Relaxed structures from a DFT study of In on B's site in Al7BN8 (Cm)

They can include metastable forms and reference structures, such as a clean host or a free molecule. Learned potentials proposed many of the starting structures, and made any amorphous part.

A periodic cell (Al105B14InN120), relaxed in r2SCAN:
240
Lattice="9.7746 -9.1373 5.2844 -9.7746 -9.1373 -5.2844 4.8652 -9.1373 -10.5552" pbc="T T T"
N -1.722 -20.052 -13.29
N -1.722 -16.498 -13.29
Al -4.935 -16.69 -13.16
Al 0.05 -22.875 -13.129
Al 0.049 -13.674 -13.129
N 0.836 -21.356 -12.274
In -2.363 -18.275 -12.31
N 0.55 -18.275 -12.268
N -4.248 -15.225 -12.277
N 0.836 -15.193 -12.275
Al -2.404 -15.11 -12.271
N 2.979 -21.33 -10.67
N 2.979 -15.219 -10.67
N -1.925 -12.179 -10.674
Al -4.915 -15.233 -10.559
Al -0.031 -12.18 -10.553
N 3.114 -24.366 -10.53
Al 0.115 -21.322 -10.527
Al 4.87 -21.325 -10.547
Al 0.045 -18.274 -10.455
N 3.097 -18.274 -10.532
N -1.772 -15.239 -10.534
Al 0.115 -15.227 -10.527
Al 4.87 -15.224 -10.547
N 3.114 -12.183 -10.529
Al 4.862 -9.137 -10.541
N -1.804 -18.274 -10.263
Al 2.448 -10.698 -9.652
N 5.484 -25.906 -9.627
Al 2.474 -22.875 -9.639
N 5.489 -22.822 -9.629
N 0.638 -19.804 -9.606
Al 2.504 -19.781 -9.629
N 5.472 -19.821 -9.629
Al 2.504 -16.768 -9.629
N -4.299 -16.729 -9.63
N 0.638 -16.745 -9.606
N 5.472 -16.728 -9.628
N -4.285 -13.738 -9.643
Al -2.404 -13.732 -9.639
N 0.592 -13.675 -9.631
Al 2.474 -13.674 -9.639
N 5.489 -13.727 -9.628
N 0.578 -10.683 -9.638
N 5.485 -10.643 -9.627
Al -2.413 -16.68 -9.536
Al 4.933 -22.843 -7.854
Al -4.822 -13.701 -7.864
Al 0.053 -13.72 -7.851
Al 4.933 -13.706 -7.854
Al -4.82 -10.672 -7.864
Al 4.84 -10.721 -7.876
Al 0.06 -10.648 -7.854
N 3.018 -22.962 -7.799
N 7.905 -22.629 -7.787
N 7.905 -19.903 -7.794
Al 0.066 -19.82 -7.836
Al 4.942 -19.783 -7.846
Al 9.822 -19.801 -7.847
N 3.03 -19.672 -7.787
N 3.03 -16.878 -7.787
Al 4.943 -16.767 -7.845
Al 0.066 -16.73 -7.836
Al 9.822 -16.748 -7.847
N 7.906 -16.646 -7.794
N 7.905 -13.92 -7.787
N -1.858 -13.832 -7.797
N 3.018 -13.588 -7.798
N -6.736 -10.785 -7.809
N 2.958 -10.825 -7.808
N -1.858 -10.535 -7.8
N 2.957 -7.45 -7.808
N -1.858 -16.588 -7.727
N 0.648 -21.328 -6.976
Al 2.487 -21.32 -6.973
N 5.688 -21.315 -7.012
B 7.33 -21.3 -7.009
N 10.417 -21.307 -6.98
N 0.806 -18.275 -7.007
B 2.445 -18.275 -6.99
N 5.529 -18.275 -6.984
Al 7.366 -18.275 -6.971
N 10.578 -18.275 -7.002
N -4.079 -15.23 -7.007
B -2.436 -15.235 -6.969
N 0.649 -15.222 -6.976
Al 2.488 -15.23 -6.972
N 5.688 -15.235 -7.011
B 7.331 -15.249 -7.008
N 10.417 -15.242 -6.98
Al 7.371 -12.302 -6.987
B -7.313 -12.209 -7.014
N -4.23 -12.188 -7.011
Al -2.392 -12.185 -6.985
N 0.791 -12.19 -7.008
B 2.412 -12.181 -7.006
N 5.526 -12.186 -6.993
N -4.07 -9.137 -7.026
B -2.434 -9.137 -7.007
N 0.656 -9.137 -6.997
Al 2.503 -9.137 -6.977
N 5.285 -9.137 -7.015
N -6.785 -12.223 -5.471
N 2.969 -18.274 -5.396
N 12.732 -18.274 -5.376
N -1.918 -15.221 -5.371
N 7.849 -15.233 -5.389
N 2.957 -12.175 -5.398
N -1.888 -9.137 -5.418
N 2.957 -6.099 -5.398
N 3.129 -21.323 -5.251
Al 5.006 -21.32 -5.253
Al 4.869 -18.274 -5.27
Al 9.87 -18.274 -5.251
Al -0.017 -15.227 -5.263
N 3.129 -15.225 -5.25
Al 5.006 -15.228 -5.252
Al 9.744 -15.232 -5.268
Al -4.881 -12.186 -5.295
N -1.756 -12.194 -5.259
Al 0.112 -12.193 -5.253
Al 4.859 -12.178 -5.274
Al -4.743 -9.138 -5.265
Al 0.002 -9.137 -5.282
Al 0.111 -6.081 -5.253
Al 0.122 -18.275 -5.245
N 8 -18.274 -5.248
N 8.002 -12.173 -5.25
N -6.636 -9.137 -5.247
N 3.037 -9.137 -5.212
Al 4.888 -9.137 -5.202
Al -7.271 -10.704 -4.459
Al -7.271 -7.571 -4.459
N 0.608 -19.823 -4.351
Al 2.489 -19.831 -4.364
N 5.489 -19.773 -4.356
Al 7.368 -19.765 -4.358
Al -2.396 -16.782 -4.352
N 5.489 -16.776 -4.355
Al 7.368 -16.784 -4.357
N 0.608 -16.726 -4.351
Al 2.49 -16.718 -4.364
N 10.353 -16.729 -4.353
Al 12.223 -16.714 -4.368
N -4.288 -13.679 -4.352
Al -2.402 -13.668 -4.355
N 0.607 -13.732 -4.352
Al 2.485 -13.733 -4.37
N 5.49 -13.673 -4.359
Al 7.37 -13.679 -4.355
N -4.224 -10.688 -4.4
Al -2.36 -10.686 -4.389
N -4.225 -7.587 -4.4
Al -2.361 -7.589 -4.39
N 0.607 -4.543 -4.352
Al 2.485 -4.54 -4.37
N 10.366 -13.737 -4.346
N 5.475 -10.681 -4.346
Al 7.362 -10.732 -4.252
N 0.574 -10.644 -4.346
Al 2.447 -10.64 -4.344
N 0.574 -7.63 -4.346
Al 2.447 -7.634 -4.345
Al 0.074 -16.764 -2.572
Al 9.835 -16.764 -2.569
Al 4.954 -16.739 -2.58
Al 0.071 -13.694 -2.578
Al 4.953 -13.709 -2.58
Al 9.827 -13.692 -2.567
Al -4.725 -10.73 -2.627
Al 0.048 -10.67 -2.566
Al 4.936 -10.648 -2.562
Al 0.047 -7.605 -2.567
Al 4.936 -7.625 -2.562
Al -4.726 -7.545 -2.627
Al 0.071 -4.581 -2.577
N -1.844 -16.88 -2.51
N 7.917 -16.876 -2.515
N 3.038 -16.627 -2.524
N 3.034 -13.815 -2.535
N -1.843 -13.584 -2.515
N 7.916 -13.579 -2.513
N -1.873 -10.778 -2.517
N 3.023 -10.532 -2.512
N 3.023 -7.742 -2.512
N -1.873 -7.497 -2.518
N -1.843 -4.69 -2.515
N 3.034 -4.459 -2.535
N 7.917 -10.824 -2.443
N 0.661 -18.275 -1.702
Al 2.504 -18.274 -1.706
Al -2.383 -15.233 -1.701
N 0.819 -15.224 -1.737
B 2.461 -15.203 -1.73
N 5.544 -15.223 -1.726
Al 7.382 -15.226 -1.701
N 10.565 -15.222 -1.724
B 12.186 -15.23 -1.721
B -2.424 -12.211 -1.702
N 0.652 -12.181 -1.711
Al 2.493 -12.179 -1.702
N 5.696 -12.18 -1.723
B 7.338 -12.176 -1.685
Al -2.425 -9.137 -1.698
N 0.809 -9.137 -1.73
B 2.443 -9.137 -1.71
N 5.538 -9.136 -1.706
Al 7.38 -9.137 -1.673
B -2.424 -6.063 -1.702
N 0.652 -6.094 -1.711
Al 2.492 -6.095 -1.702
N 0.819 -3.051 -1.737
Al -2.383 -3.042 -1.701
N 2.989 -15.189 -0.187
N 7.856 -12.191 -0.087
N 2.975 -9.137 -0.116
Al 0.124 -15.222 0.019
Al 4.893 -15.225 -0.01
N 8.017 -15.218 0.025
N 3.13 -12.171 0.023
Al 5.007 -12.18 0.031
Al 9.757 -12.185 0.022
Al 0.117 -9.137 0.025
Al 4.876 -9.137 0.011
N 8.019 -9.137 0.049
N 3.13 -6.103 0.023
Al 5.008 -6.094 0.031
Al 0.124 -3.052 0.019
Al 2.504 -13.661 0.91
N 5.486 -13.732 0.933
Al 7.372 -13.743 0.929
Al 2.49 -10.685 0.919
N 5.497 -10.633 0.931
Al 7.379 -10.629 0.933
Al 2.491 -7.589 0.919
N 5.497 -7.641 0.931
Al 2.503 -4.613 0.91
Al 9.849 -10.649 2.712
N 7.93 -10.532 2.774
B 7.344 -9.137 3.573

A periodic cell (Al105B14InN120, charge -2), relaxed in r2SCAN:
240
Lattice="9.7746 -9.1373 5.2844 -9.7746 -9.1373 -5.2844 4.8652 -9.1373 -10.5552" pbc="T T T"
N -1.711 -20.062 -13.287
N -1.716 -16.525 -13.272
Al -4.934 -16.7 -13.156
Al 0.048 -13.675 -13.151
Al 0.063 -22.87 -13.135
N 0.852 -21.356 -12.279
In -2.37 -18.296 -12.29
N 0.572 -18.279 -12.273
N -4.243 -15.224 -12.29
N 0.833 -15.192 -12.29
Al -2.398 -15.113 -12.289
N 3.007 -21.329 -10.682
N 2.979 -15.219 -10.695
N -1.924 -12.177 -10.688
Al -4.907 -15.239 -10.568
Al 4.872 -15.216 -10.55
Al -0.031 -12.181 -10.574
N 3.114 -12.183 -10.56
N 3.115 -24.373 -10.528
Al 0.124 -21.323 -10.533
Al 0.068 -18.275 -10.46
N 3.1 -18.267 -10.531
N -1.772 -15.234 -10.545
Al 0.113 -15.229 -10.544
Al 4.866 -9.146 -10.541
N -1.778 -18.271 -10.256
N -4.281 -13.736 -9.653
Al -2.4 -13.729 -9.65
N 0.589 -13.676 -9.659
Al 2.472 -13.678 -9.674
N 0.575 -10.68 -9.669
Al 2.447 -10.689 -9.691
N 5.481 -25.919 -9.62
Al 2.496 -22.871 -9.65
N 5.497 -22.824 -9.647
N 0.66 -19.808 -9.614
Al 2.525 -19.784 -9.639
N 5.482 -19.817 -9.647
Al 2.511 -16.759 -9.629
N -4.292 -16.728 -9.638
N 0.646 -16.737 -9.611
N 5.468 -16.714 -9.622
N 5.496 -13.721 -9.633
N 5.49 -10.653 -9.63
Al -2.41 -16.681 -9.544
Al 4.948 -22.842 -7.874
Al 4.957 -19.781 -7.866
Al 9.823 -19.801 -7.871
Al 9.836 -16.743 -7.861
Al -4.813 -13.703 -7.871
Al 0.055 -13.722 -7.874
Al 4.931 -13.7 -7.852
N 3.022 -13.615 -7.87
N 2.954 -10.797 -7.879
Al -4.809 -10.671 -7.872
Al 4.833 -10.731 -7.874
Al 0.061 -10.643 -7.879
N 3.035 -22.956 -7.81
N 7.906 -22.631 -7.816
N 7.908 -19.911 -7.823
Al 0.08 -19.82 -7.844
N 3.049 -19.671 -7.796
N 3.032 -16.872 -7.781
Al 4.942 -16.756 -7.841
Al 0.071 -16.726 -7.839
N 7.92 -16.636 -7.789
N 7.917 -13.915 -7.785
N -1.859 -13.838 -7.812
N -6.726 -10.802 -7.811
N -1.855 -10.533 -7.821
N 2.961 -7.458 -7.802
N -1.853 -16.59 -7.735
N 0.764 -12.187 -7.063
B 2.412 -12.179 -7.071
N 0.67 -21.328 -6.983
Al 2.507 -21.317 -6.983
N 5.695 -21.313 -7.027
B 7.336 -21.299 -7.037
N 10.417 -21.307 -7.002
N 0.817 -18.272 -7.016
B 2.455 -18.262 -6.991
N 5.536 -18.274 -6.996
Al 7.373 -18.277 -6.994
N 10.579 -18.275 -7.019
N -4.07 -15.229 -7.012
B -2.428 -15.236 -6.977
N 0.654 -15.216 -6.987
Al 2.497 -15.203 -6.962
N 5.697 -15.235 -7.012
B 7.342 -15.249 -7.003
N 10.435 -15.239 -6.99
Al 7.357 -12.304 -6.975
B -7.296 -12.205 -7.03
N -4.216 -12.188 -7.02
Al -2.373 -12.185 -6.995
N 5.516 -12.188 -6.975
Al 2.509 -9.164 -6.963
N -4.058 -9.138 -7.032
B -2.425 -9.136 -7.013
N 0.659 -9.14 -7.008
N 5.282 -9.143 -7.016
N 2.921 -12.176 -5.62
N -6.771 -12.222 -5.471
N 2.975 -18.265 -5.404
N 12.737 -18.268 -5.402
N -1.896 -15.219 -5.38
N 7.872 -15.234 -5.394
N -1.869 -9.139 -5.426
N 2.967 -6.107 -5.408
N 3.138 -21.321 -5.257
Al 5.013 -21.321 -5.267
Al 0.129 -18.269 -5.256
Al 4.873 -18.268 -5.28
N 8.002 -18.272 -5.267
Al 9.872 -18.268 -5.27
Al 0.017 -15.21 -5.261
Al 4.997 -15.223 -5.253
Al 9.761 -15.229 -5.276
Al -4.866 -12.186 -5.301
N -1.736 -12.195 -5.274
Al 0.155 -12.189 -5.272
Al 0.037 -9.151 -5.279
Al -4.736 -9.141 -5.273
Al 0.119 -6.082 -5.265
N 3.126 -15.185 -5.234
Al 4.792 -12.177 -5.221
N 8.018 -12.175 -5.249
N -6.63 -9.155 -5.239
N 3.031 -9.18 -5.191
Al 4.878 -9.142 -5.202
Al -7.267 -10.713 -4.451
N 0.62 -19.818 -4.359
Al 2.502 -19.823 -4.369
N 5.492 -19.772 -4.369
Al 7.373 -19.762 -4.374
Al -2.382 -16.781 -4.369
N 5.496 -16.779 -4.365
Al 7.373 -16.78 -4.368
N 0.613 -16.727 -4.352
Al 2.501 -16.692 -4.356
N 10.359 -16.731 -4.359
Al 12.229 -16.72 -4.365
N -4.267 -13.677 -4.358
Al -2.372 -13.667 -4.36
N 0.631 -13.721 -4.359
N 5.51 -13.693 -4.374
Al 7.37 -13.68 -4.355
N 10.391 -13.736 -4.356
N -4.204 -10.689 -4.407
Al -2.33 -10.69 -4.394
N 0.602 -10.65 -4.353
N 5.5 -10.658 -4.366
Al -7.27 -7.596 -4.435
N -4.218 -7.589 -4.412
Al -2.352 -7.589 -4.406
N 0.58 -7.624 -4.351
N 0.621 -4.543 -4.361
Al 2.499 -4.546 -4.378
Al 2.552 -13.6 -4.299
Al 2.525 -10.772 -4.267
Al 7.362 -10.73 -4.254
Al 2.459 -7.658 -4.336
Al 0.077 -16.779 -2.573
Al 9.839 -16.765 -2.572
Al 4.952 -16.732 -2.586
Al 0.119 -13.697 -2.583
Al 4.859 -13.65 -2.615
Al 9.843 -13.691 -2.578
Al -4.711 -10.731 -2.632
Al 0.099 -10.66 -2.573
Al 4.842 -10.712 -2.601
Al -4.718 -7.555 -2.635
Al 0.048 -7.585 -2.572
Al 4.933 -7.633 -2.567
Al 0.072 -4.574 -2.589
N -1.842 -16.887 -2.523
N 7.923 -16.879 -2.525
N 3.047 -16.707 -2.527
N -1.82 -13.583 -2.519
N 7.943 -13.588 -2.523
N -1.846 -10.777 -2.522
N 7.943 -10.827 -2.452
N 3.029 -7.657 -2.513
N -1.873 -7.486 -2.532
N -1.842 -4.689 -2.535
N 3.043 -4.434 -2.539
N 2.977 -14.036 -2.446
N 2.968 -10.303 -2.403
Al 2.582 -12.174 -1.905
N 0.665 -18.292 -1.701
Al 2.511 -18.305 -1.702
N 0.786 -15.263 -1.724
B 2.458 -15.26 -1.711
Al -2.361 -15.23 -1.708
N 5.531 -15.199 -1.749
Al 7.366 -15.217 -1.72
N 10.579 -15.222 -1.733
B 12.197 -15.241 -1.725
B -2.397 -12.21 -1.711
N 0.697 -12.177 -1.736
N 5.749 -12.183 -1.717
B 7.343 -12.178 -1.693
N 5.529 -9.161 -1.732
Al 7.367 -9.153 -1.694
Al -2.401 -9.138 -1.708
N 0.776 -9.089 -1.718
B 2.438 -9.074 -1.691
B -2.422 -6.068 -1.721
N 0.652 -6.073 -1.713
Al 2.496 -6.057 -1.7
Al -2.383 -3.04 -1.727
N 0.823 -3.05 -1.746
N 2.985 -15.237 -0.142
N 3.139 -12.172 -0.058
N 7.881 -12.19 -0.082
N 2.976 -9.09 -0.067
Al 0.125 -15.236 0.02
Al 4.886 -15.226 -0.031
N 8.023 -15.217 0.007
Al 0.045 -12.186 -0.03
Al 5.009 -12.178 0.002
Al 9.773 -12.183 0.014
Al 0.12 -9.123 0.025
Al 4.873 -9.134 -0.012
N 8.025 -9.137 0.029
N 3.137 -6.086 0.029
Al 5.016 -6.091 0.025
Al 0.125 -3.052 0.01
Al 2.516 -13.656 0.852
N 5.49 -13.732 0.917
Al 7.373 -13.742 0.91
Al 2.505 -10.691 0.861
N 5.501 -10.631 0.915
Al 7.381 -10.628 0.913
Al 2.491 -7.568 0.934
N 5.513 -7.637 0.918
Al 2.508 -4.602 0.916
Al 9.851 -10.652 2.703
N 7.933 -10.53 2.754
B 7.35 -9.129 3.554

A periodic cell (Al105B14InN120, charge -1, atomic moments summing to 0.4 μB), relaxed in r2SCAN:
240
Lattice="9.7746 -9.1373 5.2844 -9.7746 -9.1373 -5.2844 4.8652 -9.1373 -10.5552" pbc="T T T"
N -1.712 -20.061 -13.298
N -1.713 -16.475 -13.299
Al -4.939 -16.684 -13.162
Al 0.049 -22.864 -13.126
Al 0.047 -13.672 -13.128
N 0.842 -21.349 -12.269
In -2.369 -18.267 -12.303
N 0.559 -18.267 -12.268
N -4.249 -15.218 -12.276
N 0.84 -15.186 -12.273
Al -2.403 -15.104 -12.272
N 2.986 -21.324 -10.672
N 2.987 -15.213 -10.675
N -1.922 -12.17 -10.675
Al -4.914 -15.227 -10.556
Al -0.028 -12.175 -10.551
N 3.115 -24.358 -10.529
Al 0.117 -21.314 -10.524
Al 4.875 -21.318 -10.545
Al 0.051 -18.266 -10.453
N 3.101 -18.268 -10.53
N -1.772 -15.231 -10.532
Al 0.116 -15.221 -10.526
Al 4.875 -15.218 -10.543
N 3.114 -12.177 -10.529
Al 4.863 -9.13 -10.537
N -1.791 -18.268 -10.238
N 5.486 -25.896 -9.628
Al 2.478 -22.865 -9.635
N 5.491 -22.816 -9.625
N 0.644 -19.797 -9.605
Al 2.51 -19.779 -9.627
N 5.475 -19.813 -9.626
Al 2.511 -16.756 -9.626
N -4.298 -16.724 -9.628
N 0.646 -16.735 -9.604
N 5.476 -16.725 -9.626
N -4.283 -13.73 -9.641
Al -2.401 -13.723 -9.636
N 0.596 -13.67 -9.63
Al 2.478 -13.672 -9.639
N 5.491 -13.719 -9.625
N 0.58 -10.676 -9.639
Al 2.452 -10.687 -9.649
N 5.486 -10.639 -9.628
Al -2.411 -16.675 -9.533
Al 4.933 -22.834 -7.852
Al -4.822 -13.696 -7.862
Al 0.053 -13.716 -7.852
Al 4.933 -13.701 -7.851
Al -4.819 -10.664 -7.862
Al 4.836 -10.714 -7.877
Al 0.064 -10.643 -7.853
N 3.019 -22.955 -7.794
N 7.905 -22.619 -7.781
N 7.905 -19.899 -7.789
Al 0.063 -19.809 -7.837
Al 4.939 -19.777 -7.844
Al 9.821 -19.795 -7.847
N 3.03 -19.66 -7.782
N 3.032 -16.877 -7.782
Al 4.942 -16.759 -7.845
Al 0.064 -16.726 -7.838
Al 9.822 -16.741 -7.848
N 7.907 -16.638 -7.794
N 7.907 -13.916 -7.783
N -1.859 -13.826 -7.792
N 3.018 -13.582 -7.798
N -6.736 -10.788 -7.807
N 2.954 -10.827 -7.805
N -1.854 -10.523 -7.797
N 2.955 -7.432 -7.808
N -1.857 -16.575 -7.723
N 0.649 -21.318 -6.974
Al 2.489 -21.312 -6.976
N 5.689 -21.305 -7.007
B 7.33 -21.291 -7.003
N 10.418 -21.302 -6.981
N 0.807 -18.268 -7.004
B 2.446 -18.267 -6.989
N 5.53 -18.268 -6.982
Al 7.367 -18.267 -6.973
N 10.577 -18.268 -7.002
N -4.076 -15.223 -7.002
B -2.434 -15.223 -6.967
N 0.65 -15.218 -6.976
Al 2.491 -15.225 -6.977
N 5.691 -15.231 -7.009
B 7.333 -15.246 -7.006
N 10.42 -15.234 -6.981
Al 7.372 -12.295 -6.987
B -7.311 -12.205 -7.017
N -4.229 -12.182 -7.007
Al -2.389 -12.175 -6.986
N 0.79 -12.188 -7.009
B 2.413 -12.182 -7.007
N 5.527 -12.179 -6.991
N -4.066 -9.128 -7.026
B -2.429 -9.128 -7.006
N 0.663 -9.131 -6.999
Al 2.517 -9.129 -6.983
N 5.26 -9.13 -7.017
N -6.781 -12.216 -5.473
N 2.971 -18.267 -5.396
N 12.735 -18.268 -5.384
N -1.915 -15.212 -5.373
N 7.855 -15.228 -5.394
N 2.961 -12.173 -5.405
N -1.88 -9.13 -5.422
N 2.959 -6.09 -5.402
Al 4.87 -18.268 -5.266
Al 9.872 -18.267 -5.25
Al -0.015 -15.222 -5.261
N 3.129 -15.221 -5.25
Al 5.007 -15.222 -5.251
Al 9.748 -15.223 -5.267
Al -4.879 -12.178 -5.288
N -1.752 -12.188 -5.257
Al 0.116 -12.188 -5.253
Al 4.861 -12.172 -5.271
Al -4.738 -9.13 -5.264
Al 0.01 -9.131 -5.282
Al 0.113 -6.075 -5.252
N 3.128 -21.316 -5.249
Al 5.006 -21.313 -5.249
Al 0.12 -18.269 -5.244
N 8.001 -18.268 -5.247
N 8.004 -12.169 -5.246
N -6.632 -9.131 -5.249
N 3.034 -9.13 -5.208
Al 4.887 -9.131 -5.202
Al -7.268 -10.699 -4.456
Al -7.268 -7.563 -4.457
Al 2.492 -19.82 -4.361
N 5.491 -19.767 -4.353
Al 7.372 -19.76 -4.353
Al -2.393 -16.772 -4.35
N 5.492 -16.769 -4.354
Al 7.373 -16.773 -4.356
Al 2.491 -16.714 -4.361
N 10.355 -16.723 -4.354
Al 12.227 -16.712 -4.366
Al -2.397 -13.664 -4.35
N 0.611 -13.727 -4.352
Al 2.49 -13.723 -4.369
N 5.494 -13.669 -4.358
Al 7.374 -13.678 -4.353
N -4.215 -10.678 -4.398
Al -2.352 -10.675 -4.386
N -4.216 -7.581 -4.401
Al -2.353 -7.585 -4.387
Al 2.488 -4.538 -4.368
N 0.61 -19.815 -4.349
N 0.609 -16.723 -4.349
N -4.283 -13.673 -4.348
N 10.37 -13.727 -4.345
N 5.476 -10.675 -4.344
Al 7.364 -10.724 -4.25
N 0.579 -10.64 -4.345
Al 2.453 -10.641 -4.346
N 0.577 -7.622 -4.344
Al 2.452 -7.622 -4.342
N 0.609 -4.538 -4.35
Al 0.073 -16.758 -2.571
Al 9.839 -16.756 -2.569
Al 4.953 -16.733 -2.579
Al 0.075 -13.691 -2.577
Al 4.951 -13.7 -2.58
Al 9.829 -13.684 -2.566
Al -4.722 -10.724 -2.625
Al 0.051 -10.666 -2.567
Al 4.935 -10.648 -2.562
Al 0.051 -7.6 -2.565
Al 4.935 -7.615 -2.561
Al -4.724 -7.537 -2.627
Al 0.071 -4.574 -2.576
N -1.845 -16.877 -2.509
N 7.92 -16.871 -2.515
N 3.037 -16.62 -2.522
N 3.035 -13.818 -2.534
N -1.837 -13.575 -2.511
N 7.918 -13.568 -2.509
N -1.866 -10.778 -2.512
N 3.021 -10.527 -2.509
N 3.024 -7.742 -2.509
N -1.867 -7.485 -2.514
N -1.841 -4.686 -2.514
N 3.034 -4.452 -2.533
N 7.917 -10.821 -2.44
N 0.663 -18.27 -1.701
Al 2.508 -18.272 -1.708
Al -2.38 -15.226 -1.704
N 0.819 -15.221 -1.735
B 2.462 -15.201 -1.732
N 5.546 -15.215 -1.727
Al 7.386 -15.219 -1.704
N 10.564 -15.213 -1.722
B 12.188 -15.219 -1.721
B -2.416 -12.203 -1.701
N 0.657 -12.177 -1.711
Al 2.499 -12.179 -1.706
N 5.697 -12.176 -1.719
B 7.34 -12.172 -1.684
Al -2.418 -9.131 -1.701
N 0.81 -9.134 -1.729
B 2.448 -9.143 -1.715
N 5.538 -9.133 -1.709
Al 7.383 -9.129 -1.68
B -2.417 -6.06 -1.704
N 0.656 -6.087 -1.71
Al 2.497 -6.093 -1.703
Al -2.381 -3.036 -1.705
N 0.82 -3.045 -1.736
N 2.992 -15.181 -0.188
N 7.861 -12.186 -0.09
N 2.98 -9.135 -0.117
Al 0.124 -15.215 0.02
Al 4.894 -15.22 -0.008
N 8.019 -15.209 0.026
N 3.13 -12.166 0.025
Al 5.008 -12.176 0.033
Al 9.76 -12.178 0.025
Al 0.12 -9.131 0.025
Al 4.879 -9.132 0.012
N 8.017 -9.131 0.048
N 3.132 -6.096 0.027
Al 5.009 -6.086 0.035
Al 0.125 -3.046 0.02
Al 2.507 -13.66 0.917
N 5.489 -13.726 0.935
Al 7.375 -13.732 0.932
Al 2.494 -10.677 0.922
N 5.498 -10.63 0.932
Al 7.381 -10.628 0.933
Al 2.495 -7.588 0.918
N 5.499 -7.634 0.931
Al 2.508 -4.601 0.915
Al 9.847 -10.645 2.713
N 7.93 -10.522 2.774
B 7.345 -9.132 3.572
